Relaxed crystal structures

ZrOS (Pnma), relaxed in r2SCAN:
{"group": "Pnma", "cell": {"a": 6.247, "b": 3.507, "c": 8.116}, "sites": [["Zr", "4c", 0.1981, 0.25, 0.0909], ["O", "4c", 0.3681, 0.25, 0.4628], ["S", "4c", 0.0305, 0.75, 0.3296]]}

ZrOS (P-62m), relaxed in r2SCAN:
{"group": "P-62m", "cell": {"a": 6.199, "c": 3.681}, "sites": [["Zr", "1b", 0, 0, 0.5], ["Zr", "2c", "1/3", "2/3", 0], ["O", "3f", 0.2583, 0, 0], ["S", "3g", 0.5962, 0, 0.5]]}
